Relaxed surfaces of MnIr2Al4 (R-3m)

Miller indices refer to the conventional cell with roughly a = 4.2 Å, c = 20.2 Å. A slab's termination, or an adsorbate's site, needn't be the most stable one. Unless it was free, the lattice is the bulk crystal's, which may come from another functional.

A (0001) slab (8 Al, 4 Ir and 2 Mn atoms, net moment 6.7 μB), relaxed in RPBE:
14
Lattice="4.2747 0 0 -2.1374 3.702 0 0 0 26.4931" pbc="T T F"
Al 0 0 7.305
Ir 2.137 1.234 8.269
Al 0 2.468 8.677
Mn 0 0 9.901
Al 2.137 1.234 10.937
Ir 0 2.468 11.413
Al 0 0 12.543
Al 0 2.468 13.95
Ir 0 0 15.081
Al 2.137 1.234 15.556
Mn 0 2.468 16.593
Al 0 0 17.817
Ir 2.137 1.234 18.224
Al 0 2.468 19.188

A (0001) slab with H added as an adsorbate (24 Al, 1 H, 12 Ir and 6 Mn atoms, net moment 19.3 μB), relaxed in RPBE with the first 30 atoms held:
43
Lattice="0 7.4041 0 -6.4121 3.702 0 0 0 26.4931" pbc="T T F"
Al 0 0 6.055
Al -2.137 3.702 6.055
Al -4.275 7.404 6.055
Ir -2.137 1.234 7.019
Ir -4.275 4.936 7.019
Ir 0 4.936 7.019
Al -4.275 2.468 7.427
Al 0 2.468 7.427
Al -2.137 6.17 7.427
Mn 0 0 8.651
Mn -2.137 3.702 8.651
Mn -4.275 7.404 8.651
Al -2.137 1.234 9.687
Al -4.275 4.936 9.687
Al 0 4.936 9.687
Ir -4.275 2.468 10.163
Ir 0 2.468 10.163
Ir -2.137 6.17 10.163
Al 0 0 11.293
Al -2.137 3.702 11.293
Al -4.275 7.404 11.293
Al -4.275 2.468 12.7
Al 0 2.468 12.7
Al -2.137 6.17 12.7
Ir 0 0 13.831
Ir -2.137 3.702 13.831
Ir -4.275 7.404 13.831
Al -2.137 1.234 14.306
Al -4.275 4.936 14.306
Al 0 4.936 14.306
Mn -4.279 2.476 15.334
Mn -6.408 6.163 15.334
Mn -2.133 6.173 15.329
Al -6.394 3.713 16.545
Al -2.162 3.709 16.526
Al -4.282 7.379 16.526
Ir -0.009 4.931 16.978
Ir -2.147 8.633 16.978
Ir -4.278 4.934 17.161
Al -0.069 2.497 17.926
Al -2.075 6.206 17.923
Al -4.284 9.798 17.926
H -3.981 5.106 18.774
